Relaxed structures from a DFT study of gaseous PbH; name: lead monohydride

They can include metastable forms and fragments. An ion may have rearranged or come apart. Learned potentials proposed many of the starting structures.

The neutral form of PbH (1 H and 1 Pb atoms, doublet), relaxed in ωB97X-D3(BJ):
2
pbc="F F F"
Pb 0.056 -0.491 -0.773
H -0.056 0.491 0.773

The cation of PbH (1 H and 1 Pb atoms, charge +1, singlet), relaxed in ωB97X-D3(BJ):
2
pbc="F F F"
Pb 0.076 -0.498 -0.753
H -0.076 0.498 0.753

The anion of PbH (1 H and 1 Pb atoms, charge -1, triplet), relaxed in ωB97X-D3(BJ):
2
pbc="F F F"
Pb 0.053 -0.511 -0.786
H -0.053 0.511 0.786
